Relaxed structures from a DFT study of interstitial H in amorphous InGaZnO4

They can include metastable forms and reference structures, such as a clean host or a free molecule. Learned potentials proposed many of the starting structures, and made any amorphous part.

A periodic cell (Ga24HIn24O96Zn24, charge +1), relaxed in r2SCAN:
169
Lattice="12.8387 0 0 0 12.8387 0 0 0 12.8387" pbc="T T T"
O 2.404 6.13 0.132
O 12.654 9.396 0.179
In 12.773 12.597 0.221
Zn 3.223 10.595 0.302
In 6.599 12.279 0.328
O 9.771 6.566 0.389
O 6.684 3.777 0.463
O 9.945 9.743 0.515
O 7.141 10.037 0.494
Zn 11.35 2.712 0.618
In 8.49 8.258 0.63
In 0.779 7.665 0.737
In 1.594 2.469 0.811
Ga 5.203 2.793 0.873
O 2.737 8.591 0.908
Zn 9.46 11.615 0.864
O 5.393 1.01 1.09
O 4.98 6.217 1.151
O 1.748 11.619 1.248
O 4.855 11.2 1.308
Zn 8.389 3.521 1.488
O 12.642 1.552 1.614
Ga 3.397 5.332 1.612
O 11.293 11.92 1.578
Zn 11.578 9.97 1.72
Zn 10.75 5.875 1.874
O 8.015 12.343 1.944
O 10.432 3.971 2.067
O 1.952 4.125 2.094
Zn 4.185 12.823 2.194
O 12.6 6.603 2.263
O 2.528 1.34 2.432
In 6.218 9.995 2.433
O 4.6 3.688 2.455
O 7.587 8.254 2.551
Zn 6.076 6.782 2.742
Ga 3.165 8.282 2.697
H 1.798 0.843 2.875
O 7.603 2.364 2.935
O 7.573 5.283 2.868
O 2.763 6.484 3.031
Zn 11.871 0.302 3.06
Ga 1.907 11.356 3.074
O 4.889 8.509 3.228
Ga 8.38 0.733 3.263
O 1.919 9.493 3.358
O 10.033 6.794 3.51
O 11.139 9.384 3.511
O 10.237 1.357 3.595
In 0.795 5.27 3.577
In 3.039 2.921 3.684
Ga 10.661 3.169 3.706
In 6.289 3.831 3.71
Zn 9.109 8.59 3.708
Zn 11.839 7.665 3.833
O 3.518 12.011 3.795
O 0.692 12.492 3.895
Ga 8.767 5.689 4.213
O 12.359 3.652 4.253
O 5.298 5.797 4.364
O 6.243 10.61 4.399
O 9.389 4.019 4.795
O 2.311 4.448 4.828
O 8.355 12.649 4.849
O 4.414 2.034 4.93
Ga 3.524 5.86 4.99
O 0.019 6.668 5.038
Zn 1.952 9.189 5.239
Zn 5.143 9.183 5.156
Zn 4.254 0.054 5.32
O 8.992 9.54 5.315
O 11.212 12.149 5.495
O 2.908 7.472 5.579
In 10.972 10.118 5.579
Zn 9.92 0.68 5.715
Ga 7.195 11.48 5.689
O 6.704 3.848 5.774
O 8.211 6.416 5.807
O 0.534 10.183 6.013
In 0.375 12.306 6.038
O 3.643 9.896 6.226
In 12.574 3.212 6.289
Ga 8.447 3.34 6.255
In 6.183 6.078 6.411
O 5.905 12.775 6.368
O 10.725 2.378 6.487
O 6.047 8.161 6.519
O 0.722 1.457 6.579
In 4.797 3.102 6.661
O 4.201 5.122 6.709
Zn 7.984 8.7 6.723
Ga 12.779 6.493 6.829
O 2.726 12.639 6.834
O 8.438 1.586 6.958
O 0.723 4.788 7.133
O 11.379 8.97 7.266
O 7.418 10.584 7.317
Zn 9.331 6.073 7.406
In 3.141 8.11 7.526
Ga 6.854 0.887 7.636
Ga 3.29 11.083 7.589
O 11.237 5.927 7.715
Ga 2.044 1.237 7.828
O 3.084 2.712 7.816
O 0.954 7.726 7.768
O 8.74 4.233 7.858
Ga 0.206 9.717 7.92
O 6.023 2.454 8.174
O 12.542 11.541 8.151
In 2.382 4.589 8.348
O 8.806 7.732 8.289
Zn 5.994 9.764 8.334
In 10.001 2.3 8.458
O 2.136 9.905 8.478
O 6.275 5.918 8.606
O 3.059 6.424 8.878
Zn 10.417 8.793 8.919
O 4.557 11.191 8.905
O 4.649 8.479 8.984
O 11.941 3.145 9.097
Ga 11.754 4.979 9.21
O 7.135 0.104 9.25
In 7.011 3.937 9.347
Ga 4.807 6.657 9.439
O 10.351 0.497 9.473
O 1.354 0.79 9.471
Ga 11.449 11.865 9.568
O 0.552 5.74 9.707
Ga 0.934 7.564 9.693
O 12.586 9.004 9.776
O 10.054 10.581 9.818
Zn 5.344 12.656 9.971
O 8.701 2.704 10.088
O 7.159 9.412 10.078
Zn 3.527 9.834 10.142
In 8.119 11.342 10.084
In 8.012 7.388 10.183
O 2.226 3.651 10.343
O 4 1.054 10.597
O 10.623 5.222 10.624
In 0.165 2.147 10.665
O 5.357 3.902 10.676
Ga 2.44 0.096 10.848
O 10.016 8.068 10.85
Ga 3.87 2.906 10.932
O 7.762 5.361 10.854
O 2.053 8.229 11.017
O 4.591 6.511 11.23
Zn 0.787 9.995 11.281
O 2.463 11.158 11.274
O 12.2 11.437 11.273
O 6.11 11.474 11.326
In 9.534 1.228 11.369
Zn 9.192 4.171 11.407
In 1.217 5.103 11.62
Zn 10.909 9.795 11.62
Ga 10.844 6.679 11.729
Ga 6.223 9.524 11.757
O 11.547 1.259 11.91
O 4.416 9.27 11.879
O 8.61 12.352 12.016
O 1.455 0.986 12.122
O 12.611 6.605 12.12
O 7.02 7.649 12.091
In 6.102 5.496 12.249
Ga 3.483 7.636 12.195
O 0.174 3.509 12.377
O 9.454 2.847 12.783
O 3.586 3.104 12.797

A periodic cell (Ga24HIn24O96Zn24, charge +1), relaxed in HSE06:
169
Lattice="12.8387 0 0 0 12.8387 0 0 0 12.8387" pbc="T T T"
O 2.411 6.13 0.103
O 12.652 9.373 0.184
In 12.778 12.605 0.219
Zn 3.212 10.597 0.306
O 9.791 6.607 0.394
In 6.6 12.28 0.355
O 6.682 3.78 0.461
O 9.934 9.762 0.519
O 7.133 10.049 0.509
Zn 11.364 2.725 0.61
In 8.493 8.276 0.637
In 0.78 7.651 0.732
In 1.606 2.472 0.804
Ga 5.21 2.788 0.877
O 2.727 8.579 0.897
Zn 9.47 11.638 0.862
O 5.402 1.007 1.094
O 4.984 6.183 1.137
O 4.851 11.197 1.315
O 1.737 11.628 1.257
Zn 8.392 3.494 1.466
O 12.657 1.562 1.602
Ga 3.384 5.352 1.596
O 11.309 11.925 1.567
Zn 11.573 9.975 1.723
Zn 10.74 5.868 1.874
O 8.032 12.374 1.934
O 10.436 3.961 2.071
O 1.969 4.13 2.078
Zn 4.185 12.823 2.196
O 12.608 6.59 2.258
O 2.524 1.363 2.436
In 6.2 9.976 2.426
O 4.626 3.66 2.466
O 7.59 8.257 2.538
Zn 6.071 6.769 2.735
Ga 3.157 8.289 2.688
H 1.799 0.869 2.871
O 7.617 2.368 2.933
O 7.577 5.291 2.889
Zn 11.884 0.321 3.036
O 2.754 6.495 3.01
Ga 1.898 11.374 3.082
O 4.883 8.5 3.206
Ga 8.386 0.738 3.269
O 1.939 9.512 3.363
O 10.034 6.77 3.519
O 11.159 9.367 3.52
O 10.245 1.351 3.606
In 0.793 5.26 3.565
In 3.057 2.937 3.674
Ga 10.658 3.164 3.71
In 6.307 3.837 3.697
Zn 9.112 8.564 3.704
Zn 11.839 7.637 3.833
O 3.499 12.037 3.797
O 0.665 12.48 3.915
O 12.358 3.644 4.249
Ga 8.775 5.67 4.231
O 5.285 5.782 4.352
O 6.242 10.598 4.376
O 9.388 3.996 4.806
O 2.307 4.457 4.797
O 8.338 12.653 4.847
O 4.362 2.036 4.96
Ga 3.52 5.862 4.984
O 0.012 6.628 5.039
Zn 1.971 9.218 5.243
Zn 5.149 9.17 5.151
Zn 4.213 0.073 5.343
O 9.015 9.477 5.322
O 2.914 7.477 5.572
In 10.958 10.102 5.578
O 11.187 12.12 5.561
Zn 9.912 0.672 5.724
Ga 7.151 11.498 5.672
O 6.691 3.827 5.753
O 8.207 6.37 5.823
O 0.548 10.198 6.032
In 0.344 12.301 6.054
O 3.658 9.894 6.238
In 12.588 3.185 6.266
Ga 8.425 3.343 6.262
In 6.172 6.051 6.392
O 5.899 12.796 6.362
O 10.752 2.36 6.51
O 6.041 8.111 6.479
O 0.732 1.44 6.579
In 4.789 3.099 6.664
O 4.189 5.103 6.683
Zn 7.952 8.686 6.715
Ga 12.794 6.457 6.828
O 2.738 12.633 6.87
O 8.444 1.592 6.959
O 0.715 4.747 7.149
O 11.379 9.008 7.28
O 7.371 10.562 7.265
Zn 9.329 6.073 7.428
In 3.147 8.1 7.515
Ga 6.859 0.89 7.632
Ga 3.286 11.069 7.601
O 11.245 5.926 7.717
Ga 2.046 1.235 7.835
O 3.082 2.712 7.822
O 0.955 7.709 7.752
O 8.737 4.223 7.859
Ga 0.205 9.729 7.925
O 6.034 2.461 8.156
O 12.561 11.553 8.183
In 2.385 4.582 8.346
O 8.789 7.731 8.313
Zn 5.991 9.798 8.367
In 10.005 2.308 8.457
O 2.14 9.879 8.472
O 6.235 5.86 8.566
O 3.069 6.413 8.852
Zn 10.395 8.822 8.912
O 4.539 11.185 8.928
O 4.658 8.467 8.958
O 11.918 3.157 9.147
O 7.123 0.071 9.228
Ga 11.757 4.989 9.216
In 7.002 3.94 9.339
Ga 4.813 6.651 9.416
O 10.371 0.523 9.486
O 1.355 0.818 9.484
Ga 11.444 11.873 9.577
O 0.55 5.753 9.711
Ga 0.946 7.57 9.668
O 12.604 9.007 9.771
O 10.037 10.607 9.825
Zn 5.341 12.65 9.986
O 8.696 2.708 10.077
O 7.166 9.441 10.098
Zn 3.512 9.815 10.143
In 8.117 11.368 10.138
In 8.039 7.423 10.219
O 2.258 3.681 10.342
O 3.992 1.053 10.599
O 10.616 5.261 10.616
In 0.149 2.14 10.673
O 5.376 3.882 10.692
O 7.744 5.39 10.836
Ga 2.433 0.101 10.852
Ga 3.876 2.904 10.936
O 10.033 8.089 10.855
O 2.07 8.224 10.992
O 4.618 6.527 11.212
Zn 0.777 9.994 11.279
O 2.452 11.164 11.275
O 12.191 11.44 11.285
In 9.546 1.255 11.366
Zn 9.188 4.192 11.367
O 6.127 11.493 11.354
In 1.222 5.104 11.604
Zn 10.905 9.809 11.63
Ga 10.858 6.699 11.733
Ga 6.224 9.536 11.77
O 11.548 1.261 11.92
O 4.42 9.269 11.877
O 8.617 12.394 12.019
O 1.45 0.987 12.126
O 12.617 6.586 12.131
O 7.04 7.673 12.098
In 6.094 5.477 12.229
Ga 3.484 7.636 12.173
O 0.201 3.506 12.362
O 9.472 2.879 12.755
O 3.596 3.085 12.799

A periodic cell (Ga24HIn24O96Zn24, charge +1), relaxed in r2SCAN:
169
Lattice="12.8387 0 0 0 12.8387 0 0 0 12.8387" pbc="T T T"
In 12.604 12.643 0.121
O 2.436 6.078 0.16
Zn 3.421 10.503 0.287
In 6.598 12.306 0.344
O 6.682 3.759 0.433
O 9.831 6.59 0.462
O 0.167 9.591 0.549
O 10.014 9.688 0.473
O 7.177 10.037 0.506
Zn 11.33 2.813 0.578
In 8.485 8.227 0.639
In 1.607 2.39 0.831
In 0.924 7.641 0.801
Zn 9.349 11.558 0.834
Ga 5.215 2.769 0.884
O 2.86 8.557 0.987
H 0.809 10.291 0.953
O 4.992 6.191 1.085
O 5.435 1.005 1.184
O 1.438 11.642 1.285
O 12.558 1.56 1.524
Zn 8.399 3.591 1.472
O 4.832 11.18 1.474
O 11.155 11.96 1.536
Ga 3.441 5.226 1.612
Zn 11.479 10.039 1.804
Zn 10.852 5.997 2.007
O 7.934 12.236 2.031
O 1.916 4.041 2.108
O 10.449 4.032 2.066
O 12.727 6.663 2.316
Zn 4.224 12.793 2.29
O 2.606 1.2 2.375
O 4.572 3.68 2.453
In 6.32 9.989 2.487
O 7.676 8.252 2.581
Zn 6.098 6.769 2.689
O 7.59 5.262 2.813
Ga 3.172 8.176 2.842
Zn 11.672 0.438 2.941
O 7.558 2.374 2.873
Ga 1.676 12.434 2.923
O 2.848 6.339 3.048
Ga 8.282 0.738 3.244
O 4.948 8.47 3.166
O 1.709 9.073 3.471
O 10.117 1.396 3.619
In 2.98 2.818 3.645
In 0.781 5.218 3.614
O 10.094 6.703 3.629
O 11.308 9.331 3.564
Ga 10.608 3.208 3.703
In 6.291 3.838 3.695
Zn 9.322 8.449 3.717
Zn 12.835 8.154 3.834
O 3.179 11.93 3.96
O 0.301 12.729 4.049
Ga 8.742 5.677 4.204
O 12.319 3.624 4.273
O 5.377 5.749 4.345
O 6.164 10.573 4.465
O 9.326 3.993 4.813
O 2.336 4.378 4.843
O 8.244 12.693 4.846
O 4.345 1.97 4.94
Ga 3.574 5.797 4.934
Zn 2.264 10.267 4.874
O 0.104 6.669 5.03
Zn 5.1 9.011 5.138
O 9.005 9.522 5.242
Zn 4.169 0.045 5.399
O 3.45 7.544 5.439
In 10.981 10.073 5.557
Zn 9.804 0.692 5.716
Ga 7.14 11.493 5.691
O 6.653 3.786 5.767
O 8.16 6.39 5.812
O 10.977 12.077 5.889
O 0.631 10.36 5.974
O 3.71 10.045 6.212
In 0.146 12.402 6.182
In 12.54 3.204 6.307
Ga 8.384 3.326 6.271
In 6.135 6.12 6.419
O 5.855 12.735 6.414
O 10.702 2.339 6.509
In 4.735 3.109 6.639
O 6.15 8.242 6.594
Zn 8.081 8.648 6.649
O 0.706 1.48 6.693
O 4.194 5.128 6.712
Ga 12.702 6.565 6.799
O 2.815 12.698 6.945
O 8.379 1.584 6.994
O 0.612 4.815 7.173
O 11.523 8.882 7.169
In 3.091 8.173 7.33
Zn 9.296 6.041 7.395
O 7.528 10.639 7.36
Ga 6.769 0.918 7.651
O 1.017 7.727 7.676
Ga 3.341 11.124 7.667
O 11.201 6.042 7.798
Ga 0.305 9.716 7.845
Ga 2.066 1.251 7.899
O 3.051 2.763 7.85
O 8.708 4.225 7.864
O 5.955 2.476 8.178
Zn 5.98 9.643 8.242
O 12.63 11.525 8.23
O 8.852 7.742 8.268
In 2.298 4.61 8.364
In 9.984 2.239 8.469
O 2.174 9.905 8.473
O 6.234 5.939 8.603
O 2.957 6.473 8.853
O 4.569 8.455 8.895
Zn 10.621 8.58 8.864
O 4.628 11.13 8.948
O 11.905 3.142 9.093
Ga 11.759 4.99 9.212
O 7.103 0.114 9.263
In 6.989 3.948 9.328
In 8.251 11.274 9.336
O 10.151 0.316 9.393
Ga 4.73 6.669 9.392
O 1.36 0.758 9.517
Ga 11.439 11.831 9.547
Ga 1.137 7.523 9.616
O 10.113 10.454 9.618
O 0.553 5.742 9.74
O 12.683 8.916 9.699
O 7.171 9.514 10.017
Zn 5.358 12.607 10.046
O 8.693 2.683 10.08
In 8.012 7.427 10.147
Zn 3.571 9.775 10.166
O 2.186 3.643 10.373
O 3.982 1.043 10.598
In 0.213 2.193 10.649
O 5.353 3.876 10.669
O 10.709 5.188 10.709
O 7.787 5.364 10.815
O 10.052 8.022 10.812
Ga 2.449 0.058 10.903
Ga 3.853 2.896 10.931
O 2.09 8.21 11.08
O 4.583 6.471 11.182
Zn 0.783 9.947 11.169
O 2.462 11.109 11.348
O 12.098 11.29 11.279
In 9.438 1.171 11.361
Zn 9.209 4.155 11.375
Zn 10.623 9.856 11.482
O 5.77 11.485 11.523
O 11.507 1.222 11.719
In 1.17 5.128 11.667
Ga 6.28 9.635 11.717
Ga 10.868 6.677 11.784
O 4.486 9.195 11.878
O 7.059 7.688 12.026
O 1.415 0.959 12.126
O 8.524 12.344 12.065
In 6.106 5.46 12.188
O 12.638 6.719 12.186
Ga 3.575 7.578 12.271
O 0.166 3.498 12.396
O 9.46 2.838 12.771
O 3.598 3.085 12.802

A periodic cell (Ga24HIn24O96Zn24, charge +1), relaxed in HSE06:
169
Lattice="12.8387 0 0 0 12.8387 0 0 0 12.8387" pbc="T T T"
O 2.448 6.069 0.133
Zn 3.543 10.459 0.206
In 12.574 12.665 0.153
O 6.666 3.733 0.431
In 6.589 12.313 0.364
O 9.869 6.647 0.467
O 10.006 9.726 0.484
O 7.175 10.052 0.514
Zn 11.325 2.834 0.582
In 8.502 8.257 0.638
O 0.186 9.583 0.551
In 1.595 2.391 0.838
In 0.943 7.639 0.801
Ga 5.208 2.745 0.898
Zn 9.323 11.587 0.872
O 2.88 8.535 0.955
H 0.797 10.299 0.961
O 5.008 6.156 1.057
O 5.411 0.984 1.201
O 1.296 11.689 1.352
O 12.546 1.589 1.537
Zn 8.392 3.575 1.463
O 4.825 11.161 1.486
Ga 3.448 5.224 1.597
O 11.124 11.983 1.562
Zn 11.492 10.069 1.806
Zn 10.855 5.999 2.011
O 1.929 4.045 2.093
O 10.45 4.033 2.079
O 7.891 12.222 2.076
O 12.752 6.654 2.307
Zn 4.188 12.766 2.296
O 2.589 1.218 2.383
O 4.584 3.671 2.46
In 6.334 9.99 2.488
O 7.695 8.261 2.564
Zn 6.11 6.766 2.665
O 7.609 5.257 2.816
Ga 3.192 8.175 2.812
O 7.548 2.37 2.869
Zn 11.659 0.459 2.95
O 2.872 6.342 3.023
Ga 1.628 12.488 2.955
O 4.962 8.468 3.143
Ga 8.263 0.739 3.261
O 1.737 9.057 3.466
O 10.099 1.406 3.637
In 2.996 2.828 3.635
In 0.789 5.21 3.601
O 10.101 6.688 3.639
O 11.338 9.332 3.568
Ga 10.604 3.211 3.71
In 6.305 3.851 3.68
Zn 9.342 8.437 3.706
Zn 0.02 8.142 3.833
O 3.142 11.959 3.964
O 0.279 12.808 4.099
Ga 8.753 5.664 4.212
O 12.317 3.63 4.273
O 5.395 5.755 4.319
O 6.171 10.554 4.459
O 9.331 3.985 4.83
O 2.343 4.39 4.807
Ga 3.592 5.798 4.907
Zn 2.258 10.276 4.865
O 8.231 12.7 4.861
O 4.302 1.98 4.967
O 0.121 6.646 5.028
Zn 5.095 8.995 5.132
O 9.036 9.483 5.243
Zn 4.135 0.068 5.426
O 3.46 7.535 5.432
In 10.981 10.073 5.55
Zn 9.804 0.692 5.721
O 6.646 3.767 5.74
Ga 7.111 11.503 5.679
O 8.161 6.367 5.817
O 10.96 12.062 5.915
O 0.638 10.394 5.984
O 3.703 10.031 6.207
In 0.113 12.412 6.208
In 12.559 3.168 6.279
Ga 8.364 3.33 6.275
In 6.136 6.108 6.398
O 5.853 12.746 6.409
O 10.732 2.321 6.534
In 4.727 3.12 6.64
O 6.16 8.219 6.579
Zn 8.083 8.623 6.633
O 0.717 1.466 6.727
O 4.218 5.124 6.657
Ga 12.739 6.502 6.793
O 8.386 1.594 6.998
O 2.846 12.699 6.997
O 0.617 4.761 7.177
O 11.519 8.948 7.191
In 3.068 8.147 7.311
O 7.512 10.619 7.323
Zn 9.307 6.036 7.401
Ga 6.773 0.924 7.642
O 1.005 7.704 7.673
Ga 3.341 11.099 7.665
O 11.223 6.026 7.784
Ga 2.078 1.247 7.928
O 3.055 2.766 7.865
O 8.707 4.221 7.861
Ga 0.3 9.743 7.85
O 5.966 2.484 8.154
Zn 5.963 9.603 8.223
O 8.857 7.733 8.286
O 12.635 11.547 8.256
In 2.265 4.577 8.408
In 9.988 2.255 8.47
O 2.167 9.883 8.457
O 6.207 5.883 8.562
O 2.959 6.428 8.819
O 4.548 8.411 8.852
Zn 10.617 8.617 8.868
O 4.624 11.087 8.947
O 7.093 0.079 9.235
O 11.883 3.155 9.153
Ga 11.754 4.997 9.222
In 6.982 3.947 9.316
In 8.228 11.241 9.252
O 10.178 0.363 9.417
Ga 4.724 6.632 9.355
O 1.363 0.779 9.546
Ga 1.124 7.528 9.606
O 10.089 10.497 9.624
Ga 11.432 11.855 9.56
O 0.553 5.742 9.746
O 12.697 8.931 9.706
O 7.168 9.52 9.991
O 8.686 2.696 10.07
Zn 3.558 9.728 10.14
Zn 5.354 12.563 10.053
In 8.047 7.444 10.169
O 2.193 3.64 10.395
O 3.978 1.023 10.606
In 0.192 2.18 10.673
O 5.357 3.843 10.667
O 10.691 5.25 10.696
O 7.758 5.384 10.806
O 10.072 8.06 10.819
Ga 2.439 0.06 10.93
Ga 3.853 2.873 10.944
O 2.121 8.201 11.038
O 4.612 6.462 11.152
Zn 0.782 9.967 11.178
Zn 9.208 4.184 11.342
O 12.09 11.31 11.289
In 9.433 1.202 11.365
O 2.474 11.107 11.362
Zn 10.614 9.896 11.493
O 5.759 11.474 11.556
In 1.169 5.123 11.666
Ga 6.31 9.633 11.71
O 11.493 1.23 11.751
Ga 10.893 6.716 11.788
O 4.519 9.154 11.834
O 7.104 7.738 12.016
O 1.401 0.959 12.146
In 6.082 5.401 12.162
O 12.663 6.731 12.181
Ga 3.581 7.552 12.233
O 8.497 12.446 12.15
O 0.172 3.503 12.392
O 9.465 2.885 12.75
O 3.601 3.064 12.809

A periodic cell (Ga24HIn24O96Zn24, charge +1), relaxed in r2SCAN:
169
Lattice="12.8387 0 0 0 12.8387 0 0 0 12.8387" pbc="T T T"
O 3.597 3.224 0.025
O 2.425 6.073 0.151
In 6.753 12.17 0.287
O 6.741 3.815 0.423
O 0.099 9.51 0.388
Zn 11.335 2.869 0.534
O 9.851 6.574 0.466
O 7.17 9.948 0.492
O 5.479 1.006 0.606
O 9.988 9.698 0.575
In 8.5 8.198 0.686
In 1.594 2.359 0.801
Ga 5.293 2.794 0.812
In 0.886 7.676 0.805
Zn 3.641 10.201 0.857
Zn 9.475 11.566 0.999
O 4.983 6.147 1.116
O 2.9 8.414 1.103
O 2.36 11.677 1.224
Zn 4.016 0.061 1.378
O 12.543 1.559 1.463
Zn 8.425 3.591 1.469
O 5.119 11.283 1.524
O 11.324 11.939 1.52
Ga 3.434 5.153 1.563
Zn 11.671 9.993 1.733
Zn 10.896 5.981 1.997
O 1.935 3.986 2.113
O 10.466 4.021 2.052
O 7.978 12.139 2.116
O 2.664 1.192 2.339
O 12.765 6.613 2.317
O 4.655 3.579 2.446
O 7.715 8.265 2.644
In 6.47 10.054 2.608
Zn 6.082 6.784 2.71
O 7.542 2.3 2.816
O 7.608 5.278 2.795
Ga 1.968 12.319 2.941
Zn 11.777 0.422 2.951
Ga 3.18 8.067 2.984
O 2.888 6.238 3.083
O 4.961 8.504 3.181
Ga 8.306 0.7 3.292
O 1.721 9.008 3.54
O 11.347 9.34 3.531
O 10.154 1.355 3.587
In 3.05 2.768 3.633
In 0.828 5.16 3.613
O 10.141 6.7 3.622
Ga 10.616 3.176 3.68
In 6.348 3.829 3.673
Zn 9.42 8.476 3.693
Zn 12.822 8.107 3.83
O 0.459 12.59 3.894
Ga 8.773 5.688 4.174
O 3.193 11.713 4.154
O 12.309 3.614 4.279
O 5.401 5.733 4.358
O 6.183 10.541 4.593
O 9.292 3.967 4.743
O 2.392 4.312 4.851
O 8.22 12.693 4.923
O 4.326 1.872 4.973
Ga 3.597 5.76 4.952
O 0.157 6.624 5.017
Zn 2.27 10.189 4.979
Zn 5.079 9.008 5.18
O 9.045 9.537 5.235
Zn 4.191 12.777 5.393
O 3.457 7.538 5.452
In 11.021 10.111 5.536
O 11.089 12.146 5.641
Zn 9.816 0.676 5.765
O 6.671 3.758 5.752
O 8.196 6.38 5.793
Ga 7.109 11.504 5.815
O 0.597 10.305 6.007
In 0.256 12.385 6.062
In 12.481 3.245 6.333
Ga 8.423 3.308 6.253
In 6.179 6.032 6.421
O 3.75 10.043 6.444
O 10.62 2.41 6.495
O 6.197 8.146 6.547
O 5.808 12.731 6.525
O 0.656 1.507 6.577
In 4.735 3.06 6.602
Zn 8.16 8.55 6.568
O 4.221 5.091 6.728
Ga 12.771 6.475 6.779
O 2.637 12.634 6.881
O 8.364 1.58 7.02
O 0.723 4.781 7.138
O 11.409 8.965 7.22
Zn 9.34 6.021 7.372
In 3.01 8.193 7.352
O 7.434 10.6 7.465
Ga 6.754 0.964 7.696
O 11.237 5.912 7.681
O 0.942 7.717 7.691
Ga 2.011 1.284 7.782
O 3.067 2.734 7.837
O 8.668 4.239 7.848
Ga 3.146 11.157 7.819
Ga 0.188 9.74 7.882
Zn 6.091 9.32 8.14
O 5.935 2.53 8.191
O 12.479 11.543 8.197
In 2.398 4.622 8.336
O 8.867 7.697 8.253
In 9.954 2.309 8.483
O 2.023 9.855 8.534
O 6.234 6.039 8.635
O 3 6.516 8.809
O 4.492 8.63 8.94
Zn 10.497 8.694 8.906
O 11.907 3.183 9.044
Ga 11.757 5.021 9.21
O 6.997 0.169 9.312
In 6.951 3.982 9.341
O 10.097 0.419 9.383
O 1.319 0.829 9.415
Ga 4.729 6.801 9.401
O 3.738 11.669 9.495
Ga 11.253 11.846 9.485
Ga 1.053 7.57 9.63
In 7.91 11.194 9.583
O 0.554 5.768 9.712
O 12.563 8.907 9.739
O 9.876 10.516 9.667
O 7.059 9.239 9.989
O 8.642 2.731 10.084
In 8.021 7.324 10.141
Zn 5.299 12.734 10.193
Zn 3.335 9.779 10.319
O 2.195 3.692 10.352
In 0.251 2.249 10.589
Ga 2.458 0.023 10.658
O 5.326 3.958 10.698
O 10.658 5.269 10.654
O 3.947 1.141 10.78
O 7.777 5.343 10.817
O 9.971 8.073 10.865
Ga 3.836 2.974 10.992
O 2.1 8.204 11.054
O 4.621 6.594 11.19
O 11.858 11.372 11.248
In 9.389 1.21 11.332
Zn 0.418 9.864 11.335
O 6.209 11.362 11.251
Zn 9.218 4.18 11.382
Zn 10.399 9.96 11.546
O 2.022 11.179 11.472
O 11.461 1.395 11.63
In 1.169 5.155 11.644
Ga 6.253 9.451 11.742
Ga 10.867 6.733 11.777
O 4.411 9.296 11.991
O 1.389 0.911 12.053
O 7.057 7.602 12.099
In 6.109 5.512 12.213
O 12.633 6.699 12.165
O 8.695 12.347 12.184
Ga 3.529 7.575 12.294
O 0.193 3.513 12.373
H 2.031 11.361 12.457
O 9.453 2.859 12.76
In 12.431 12.774 12.779
